Relaxed structures: amorphous Si79B21 oxynitride with 33% N

A learned potential made each cell by melting and quenching, and DFT then relaxed it at 0 K.

A cell of the glass, with its volume free (B8N20O40Si29), relaxed in r2SCAN+rVV10:
97
Lattice="10.6194 0 0 0 10.6194 0 0 0 10.6194" pbc="T T T"
N 8.438 1.635 0.317
O 3.568 4.486 0.33
N 5.702 8.132 0.386
O 2.844 8.519 0.395
O 2.572 0.191 0.506
Si 9.355 0.206 0.54
O 0.868 2.12 0.541
N 8.311 9.426 0.699
O 10.527 5.485 0.816
B 9.202 8.26 0.983
B 2.751 9.636 1.197
O 6.414 5.656 1.362
B 3.269 4.068 1.6
O 5.999 2.287 1.667
Si 7.589 2.413 1.689
Si 5.747 7.083 1.749
O 10.029 0.223 2.03
O 8.297 3.911 1.985
O 1.944 3.954 1.96
O 4.16 6.901 2.013
Si 1.198 2.535 2.111
Si 0.031 6.37 2.211
N 9.267 7.479 2.189
O 4.158 3.709 2.538
O 1.482 7.02 2.458
N 2.877 9.38 2.594
O 1.883 1.293 2.859
Si 2.942 7.649 2.852
O 6.627 7.79 2.903
Si 5.029 2.397 3.015
N 10.42 2.73 3.019
Si 9.636 1.245 3.242
N 7.975 1.593 3.223
Si 9.358 4.026 3.237
O 10.252 5.357 3.394
Si 2.992 0.275 3.531
N 4.449 0.967 3.518
Si 8.128 7.662 3.529
O 5.954 3.088 4.206
O 3.375 7.084 4.308
O 8.554 9.029 4.276
Si 7.417 2.56 4.569
O 8.437 3.865 4.57
O 8.031 6.467 4.639
O 9.985 0.662 4.695
O 2.334 10.422 4.972
Si 9.377 9.937 5.334
Si 4.02 6.296 5.555
O 3.511 4.757 5.729
O 5.637 6.205 5.675
N 0.278 9.207 5.736
B 1.33 10.291 5.833
Si 7.225 6.198 6.055
N 7.661 2.101 6.201
O 0.094 6.52 6.292
N 8.262 10.273 6.624
O 2.531 2.425 6.719
O 10.029 3.736 6.672
O 3.366 7.248 6.705
B 7.227 0.765 6.758
O 7.494 7.596 6.838
Si 0.317 8.004 6.893
O 1.266 0.41 6.995
Si 2.934 3.964 7.021
Si 8.46 3.345 7.082
N 7.808 5.021 7.236
Si 0.123 5.106 7.178
N 5.998 0.477 7.353
B 1.966 1.464 7.513
O 1.644 4.81 7.479
Si 8.033 8.891 7.565
O 9.64 8.493 7.993
Si 3.062 7.84 8.143
N 1.376 8.276 8.235
O 3.85 4.084 8.331
B 8.499 5.549 8.469
O 8.585 2.678 8.607
N 9.962 5.579 8.586
Si 5.359 10.292 8.572
N 4.167 9.088 8.728
O 2.063 1.52 8.885
O 7.21 8.972 8.924
Si 0.14 8.873 9.332
N 3.519 6.731 9.368
O 5.64 5.321 9.518
Si 4.05 5.121 9.556
N 8.1 5.975 9.822
B 8.116 2.584 9.88
N 0.042 10.461 9.991
O 5.883 10.605 10.113
Si 1.419 0.915 10.245
Si 9.794 6.169 10.169
Si 4.185 8.084 10.204
O 7.214 3.51 10.393
Si 6.849 5.098 10.517
N 10.119 7.841 10.506
Si 6.83 9.313 10.502

A cell of the glass, with its volume free (B8N20O42Si30), relaxed in r2SCAN+rVV10:
100
Lattice="10.7264 0 0 0 10.7264 0 0 0 10.7264" pbc="T T T"
O 8.904 5.292 0.089
Si 3.209 9.778 0.246
O 3.083 6.668 0.446
N 9.049 2.745 0.452
O 6.643 4.03 0.641
O 10.271 9.65 0.654
O 4.581 10.275 0.907
O 5.853 1.854 0.989
N 8.009 7.892 0.967
O 2.207 9.053 1.267
B 5.944 3.177 1.427
O 0.557 7.25 1.424
Si 1.472 3.43 1.552
Si 0.606 8.861 1.629
O 1.668 5.002 1.671
Si 2.041 6.576 1.713
Si 5.341 0.587 1.881
O 2.811 2.796 2.154
Si 9.239 2.973 2.23
O 0.131 3.071 2.39
B 8.08 8.123 2.401
O 6.547 10.545 2.612
O 8.743 1.492 2.697
N 5.441 3.634 2.69
O 9.297 8.547 2.88
N 8.227 4.093 3
O 4.407 1.133 3.072
Si 4.088 2.722 3.191
N 2.629 7.264 3.186
O 7.081 8.205 3.324
N 0.657 9.327 3.271
B 6.681 3.739 3.639
B 10.144 8.982 3.887
Si 2.097 8.802 4.032
Si 6.82 9.7 3.965
Si 8.13 1.583 4.211
B 8.269 4.924 4.2
O 6.771 2.418 4.318
N 6.868 4.924 4.599
N 2.964 10.087 4.61
O 3.674 3.085 4.709
Si 2.742 6.536 4.745
N 7.967 10.713 4.817
O 2.023 5.086 4.886
O 9.358 5.438 4.922
O 5.548 9.409 4.923
O 9.317 2.427 4.96
N 4.392 6.581 5.25
N 9.954 9.008 5.338
N 1.78 7.813 5.441
B 3.651 10.722 5.487
Si 2.488 3.706 5.607
O 1.278 2.631 5.656
Si 5.946 5.805 5.675
Si 5.159 8.063 5.759
O 6.586 7.311 6.01
Si 10.44 2.462 6.099
Si 9.057 10.29 6.084
Si 0.398 8.196 6.309
O 4.223 0.745 6.395
Si 9.662 5.416 6.542
N 10.18 0.831 6.692
O 10.21 3.884 6.93
O 4.338 8.592 7.05
O 3.064 4.139 7.068
N 10.564 6.777 7.14
N 5.688 5.108 7.246
O 8.259 5.577 7.302
O 8.164 9.893 7.399
B 5.044 0.967 7.499
N 0.364 9.209 7.832
O 5.197 2.279 7.876
Si 0.308 0.203 8.029
Si 4.156 4.971 7.956
O 1.675 1.114 8.277
Si 7.067 5.117 8.253
N 5.606 10.649 8.286
O 3.511 6.338 8.508
Si 4.849 9.081 8.497
Si 10.662 7.685 8.627
Si 7.136 9.89 8.643
O 6.326 8.475 8.892
B 4.546 2.751 8.976
O 7.619 3.725 8.968
O 4.474 4.071 9.284
O 10.185 0.861 9.366
O 6.95 6.138 9.533
O 1.241 7.239 9.471
N 9.262 7.782 9.563
N 3.582 8.801 9.61
O 3.765 1.919 9.716
Si 2.845 7.224 9.677
Si 2.22 1.561 9.764
O 7.981 10.181 10.021
Si 10.317 2.063 10.391
Si 8.203 6.71 10.429
Si 8.003 3.943 10.536
O 2.175 0.238 10.635
N 1.15 2.647 10.654
Si 8.915 9.024 10.709

A cell of the glass, with its volume free (B8N20O40Si29), relaxed in r2SCAN+rVV10:
97
Lattice="11.0144 0 0 0 11.0144 0 0 0 11.0144" pbc="T T T"
O 1.47 1.999 0.036
N 4.86 0.017 0.055
Si 8.148 5.637 0.102
N 9.297 6.927 0.221
Si 6.043 7.561 0.236
B 4.282 1.3 0.449
Si 1.111 8.615 0.631
N 0.925 10.302 0.83
O 2.563 7.991 0.906
O 7.098 8.39 1.157
O 4.889 7.134 1.279
O 7.858 4.793 1.434
Si 7.662 9.906 1.355
O 0.181 7.844 1.731
Si 9.571 7.884 1.687
N 9.291 9.649 1.709
Si 4.95 10.717 1.799
N 4.294 1.29 1.923
Si 3.703 7.919 2.047
Si 10.769 10.519 2.067
O 10.63 1.126 2.364
O 4.098 9.471 2.363
O 5.696 3.641 2.53
N 6.535 10.558 2.543
Si 7.202 4.203 2.769
O 8.84 7.334 3.01
Si 4.844 2.369 3.095
O 8.04 2.849 3.142
O 0.856 3.462 3.384
O 0.333 9.809 3.412
O 3.397 7.188 3.452
Si 0.31 1.956 3.604
O 9.82 5.109 3.708
O 7.3 5.358 3.907
O 3.668 2.959 4.017
O 5.763 1.475 4.132
O 1.25 5.966 4.101
Si 6.587 0.077 4.212
Si 8.696 6.206 4.187
O 1.323 0.945 4.338
Si 0.251 4.718 4.266
Si 8.547 2.172 4.497
N 8.219 0.462 4.572
O 10.123 2.242 4.665
Si 2.666 6.445 4.703
Si 0.721 10.506 4.825
B 9.254 10.846 5.228
O 3.415 5.152 5.334
Si 3.94 3.646 5.452
O 1.976 9.761 5.484
O 6.057 10.392 5.641
N 8.882 6.786 5.729
O 7.949 2.861 5.81
O 5.505 3.732 5.807
O 0.045 4.417 5.844
N 10.343 10.448 5.791
N 2.539 7.405 6.097
B 2.235 8.786 6.356
O 3.332 2.698 6.62
Si 6.566 2.881 6.638
O 0.972 2.08 6.751
B 6.013 0.006 6.918
O 6.122 1.37 7.013
Si 0.137 3.465 7.14
B 2.103 2.792 7.179
Si 8.664 7.307 7.199
Si 3.134 7.35 7.724
O 4.755 7.477 7.686
O 7.285 7.914 7.708
N 2.455 8.947 7.801
O 6.965 3.722 7.966
N 1.606 3.9 7.951
N 5.887 10.232 8.144
N 9.865 3.549 8.216
Si 5.878 8.47 8.28
O 9.672 7.372 8.447
B 2.119 10.001 8.599
Si 8.267 3.367 8.847
O 2.66 6.275 8.822
Si 1.744 4.97 9.225
B 10.041 4.551 9.286
N 1.823 11.008 9.318
O 7.889 1.899 9.449
N 0.11 5.457 9.566
N 8.735 4.597 9.929
Si 10.418 6.999 9.892
Si 5.937 10.33 9.944
N 5.697 8.611 9.972
Si 8.683 0.709 10.196
O 0.545 8.111 10.184
N 10.242 0.74 10.276
O 2.394 4.162 10.475
Si 0.853 0.519 10.576
O 6.705 6.226 10.642
O 3.808 2.301 10.693
B 2.52 2.814 10.742
N 7.493 10.665 10.768

A cell of the glass, with its volume free (B8N20O42Si30), relaxed in r2SCAN+rVV10:
100
Lattice="10.9499 0 0 0 10.9499 0 0 0 10.9499" pbc="T T T"
O 6.887 4.174 0.041
O 6.835 6.826 0.1
N 4.605 8.883 0.061
O 1.994 9.682 0.183
O 8.954 10.282 0.199
O 4.66 5.563 0.335
Si 8.434 6.995 0.329
N 10.431 3.214 0.616
O 9.056 5.576 0.638
N 4.776 2.798 0.731
Si 6.521 2.769 0.784
Si 3.8 4.268 0.861
O 2.501 7.184 1.121
B 5.327 9.132 1.28
Si 10.055 4.603 1.444
O 6.52 9.915 1.431
O 8.724 8.049 1.522
Si 9.399 9.519 1.539
O 0.43 5.545 1.614
O 0.058 9.292 1.644
Si 1.43 10.083 1.836
Si 1.806 6.104 2.173
O 1.318 0.677 2.272
O 7.075 2.871 2.289
N 2.969 4.794 2.288
N 5.061 8.921 2.68
O 2.497 9.362 2.796
B 6.249 9.747 2.847
O 9.055 10.477 2.77
O 9.292 4.306 2.854
Si 7.966 3.6 3.445
O 1.429 6.793 3.612
Si 1.268 1.387 3.809
O 2.38 2.616 3.808
Si 3.769 8.986 3.755
Si 3.127 4.046 3.855
O 10.754 1.999 4.101
N 6.831 10.219 4.052
O 4.683 3.91 4.273
O 7.09 4.689 4.281
Si 8.572 10.055 4.265
O 8.279 2.461 4.521
O 3.592 7.591 4.546
N 8.993 8.508 4.609
N 1.601 0.268 4.983
O 2.576 5.059 5.021
Si 2.323 6.667 4.993
N 4.211 10.166 4.975
B 9.524 7.442 5.062
Si 9.558 1.745 5.185
O 9.149 0.18 5.321
Si 5.831 4.511 5.286
Si 5.865 10.488 5.43
O 10.011 6.349 5.559
Si 3.031 0.213 5.655
O 5.903 1.061 5.984
O 5.695 5.955 6.058
O 1.919 7.181 6.486
O 9.846 2.344 6.641
N 5.777 3.482 6.635
O 6.375 9.663 6.695
Si 5.065 1.973 7.048
B 9.979 6.095 6.995
N 3.564 1.045 7.066
N 9.483 4.971 7.529
Si 5.582 6.435 7.613
O 10.462 7.239 7.693
Si 9.418 3.393 7.822
O 4.111 7.035 7.83
O 8.659 9.163 7.888
Si 2.51 6.853 8.011
O 6.63 7.569 8.023
Si 7.063 9.114 8.031
Si 6.338 3.689 8.269
N 2.004 5.353 8.496
O 1.794 10.539 8.459
Si 3.278 0.225 8.551
N 7.874 3.018 8.576
Si 9.711 8.24 8.678
N 5.172 2.448 8.754
N 5.931 5.249 8.814
O 4.314 9.951 8.811
O 8.408 0.668 9.011
O 10.524 2.864 9.013
B 7.824 1.852 9.404
B 2.41 4.554 9.407
N 2.274 7.978 9.382
O 10.747 9.259 9.405
Si 1.349 9.391 9.49
N 6.584 9.789 9.576
B 5.176 9.556 9.816
O 3.272 1.086 9.917
O 9 7.496 9.883
Si 4.109 2.454 10.108
B 10.487 3.063 10.287
Si 7.701 10.887 10.342
N 2.929 3.736 10.369
Si 6.101 5.498 10.51
N 7.17 1.553 10.724
Si 2.999 8.2 10.932

A cell of the glass, with its volume free (B7N21O41Si31), relaxed in r2SCAN+rVV10:
100
Lattice="10.7828 0 0 0 10.7828 0 0 0 10.7828" pbc="T T T"
O 3.422 2.077 0.032
O 6.632 5.79 0.314
N 4.751 8.489 0.485
O 1.751 8.648 0.497
O 8.893 0.851 0.579
N 1.071 5.697 0.611
Si 1.944 2.129 0.757
Si 7.893 6.623 0.915
Si 9.891 1.933 1.243
O 9.121 3.389 1.166
Si 1.295 7.276 1.302
Si 3.207 8.633 1.313
O 1.918 3.555 1.576
O 6.528 10.201 1.627
B 1.237 4.715 1.73
O 1.79 0.868 1.769
O 7.199 7.744 1.837
Si 5.931 8.706 1.759
N 8.822 5.633 1.945
O 2.766 7.18 2.049
O 10.726 7.607 2.142
B 8.842 4.173 2.249
N 3.194 9.707 2.671
O 7.96 1.438 2.824
O 10.317 1.736 2.8
Si 6.749 0.434 2.865
O 5.364 1.263 2.94
Si 10.086 6.264 2.858
N 0.669 5.159 2.994
Si 2.13 0.188 3.2
O 5.119 8.378 3.153
O 8.821 3.724 3.541
B 3.96 8.93 3.614
O 3.002 1.318 4.007
Si 9.039 2.079 3.993
Si 4.537 1.835 4.174
O 4.672 3.453 4.232
O 6.842 10.221 4.165
O 9.66 6.683 4.362
O 9.176 10.399 4.441
N 1.01 10.35 4.453
Si 1.345 5.36 4.565
O 2.921 5.132 4.712
B 10.38 9.855 4.803
N 1.191 7.032 4.944
O 3.52 8.699 4.894
B 7.908 9.964 4.949
B 10.598 7.433 5.037
O 7.733 1.836 5.155
N 10.148 2.142 5.453
Si 4.013 4.243 5.487
N 5.078 1.387 5.739
Si 2.46 7.821 5.734
N 10.184 8.638 5.664
O 0.564 4.615 5.757
Si 1.53 10.505 6.119
O 7.701 9.39 6.163
Si 6.662 1.72 6.302
Si 10.39 3.532 6.43
O 5.06 5.121 6.352
O 5.899 7.543 6.48
O 2.68 0.656 6.585
O 3.311 3.22 6.562
B 10.56 1.449 6.664
N 0.025 0.051 6.893
Si 3.845 1.712 6.891
N 3.262 6.983 6.963
N 1.645 8.892 6.96
O 9.06 4.208 7.066
Si 4.869 6.5 7.177
Si 10.642 9.18 7.192
O 6.708 3.036 7.257
Si 6.763 8.648 7.272
O 6.875 0.562 7.449
N 0.245 2.456 7.653
Si 7.976 3.57 8.107
Si 2.291 7.706 8.19
O 7.822 7.898 8.241
N 4.419 1.401 8.439
N 5.659 9.355 8.503
Si 5.758 0.291 8.619
N 1.123 6.701 8.729
O 10.169 8.784 8.659
O 7.376 4.841 8.896
N 5.165 6.547 8.928
N 8.724 2.329 9.142
O 3.242 8.496 9.207
Si 10.461 2.672 9.264
O 10.617 4.324 9.408
Si 8.709 8.63 9.375
Si 4.807 8.205 9.535
O 8.177 10.159 9.569
Si 6.031 5.234 9.698
Si 0.712 5.581 9.765
Si 4.804 2.241 9.906
O 5.144 3.851 9.895
Si 7.987 0.984 10.037
N 6.247 1.177 10.056
O 8.749 7.54 10.598
N 0.392 2.055 10.739

A cell of the glass, with its volume free (B8N20O40Si29), relaxed in r2SCAN+rVV10:
97
Lattice="11.0923 0 0 0 11.0923 0 0 0 11.0923" pbc="T T T"
O 3.708 10.782 0.177
Si 3.401 1.297 0.344
O 9.35 3.734 0.327
Si 7.617 0.142 0.428
B 0.254 6.067 0.423
N 2.919 8.024 0.435
Si 6.038 2.839 0.658
Si 3.604 6.438 0.726
Si 8.522 2.423 0.867
N 9.113 0.765 1.023
O 4.692 2.006 1.021
Si 3.182 9.552 1.133
B 10.249 4.089 1.343
O 2.614 5.28 1.251
O 2.145 1.402 1.361
N 0.075 5.161 1.454
O 4.785 6.557 1.832
N 6.656 11.007 1.862
N 7.175 2.681 1.988
B 5.657 10.132 2.029
O 1.922 10.197 1.987
B 1.468 0.42 2.051
N 4.637 9.266 2.128
O 10.173 3.144 2.335
Si 9.787 0.277 2.574
Si 1.584 5.197 2.563
N 0.303 0.887 2.799
O 9.792 9.751 2.806
Si 5.05 7.701 2.88
Si 7.06 1.312 3.005
Si 0.253 2.556 3.35
N 1.576 3.626 3.395
O 6.617 7.811 3.356
N 8.622 1.023 3.642
N 1.922 6.383 3.639
O 5.826 1.196 4.035
O 10.22 7.382 4.069
Si 9.907 8.955 4.222
O 4.506 7.652 4.427
B 2.47 3.464 4.577
O 2.939 2.189 4.802
O 10.562 2.557 4.775
O 8.984 5.169 4.776
O 5.962 9.778 4.835
Si 6.017 8.171 4.889
O 8.492 9.042 5.039
Si 9.108 1.878 5.079
O 10.969 9.652 5.233
Si 5.602 0.169 5.282
Si 1.891 5.979 5.251
Si 10.061 6.287 5.274
B 8.149 4.414 5.509
N 2.856 4.479 5.518
N 7.937 3.012 5.576
O 4.064 0.106 5.728
O 0.324 5.56 5.687
O 1.311 0.545 5.751
Si 2.801 1.089 5.971
N 9.494 0.637 6.194
O 5.435 3.225 6.212
Si 11.037 10.937 6.23
N 6.722 7.531 6.263
O 6.737 0.528 6.381
O 2.218 7.06 6.445
O 7.232 4.905 6.476
Si 8.266 8.227 6.451
B 6.813 3.299 6.644
Si 4.205 4.272 6.604
O 9.378 7.059 6.557
O 4.816 5.756 6.701
Si 8.141 0.032 7.036
Si 6.302 6.155 7.202
O 2.941 1.515 7.514
B 1.755 7.508 7.64
N 8.224 9.468 7.582
O 0.52 8.16 7.78
O 0.163 10.684 7.811
O 7.151 2.966 7.989
O 3.897 3.782 8.175
N 8.063 0.543 8.667
Si 3.837 2.223 8.653
N 6.533 6.19 8.813
O 2.511 7.403 8.786
Si 0.171 9.41 8.781
O 5.284 1.483 8.912
Si 6.91 1.753 9.012
Si 8.418 10.017 9.19
O 9.868 9.452 9.623
Si 5.675 5.425 9.944
O 1.331 9.447 9.916
O 3.043 2.037 10.055
Si 1.819 7.898 10.2
O 4.263 6.071 10.401
N 0.538 6.917 10.61
O 7.527 9.923 10.584
N 7.19 1.757 10.781
N 6.054 4.191 10.899
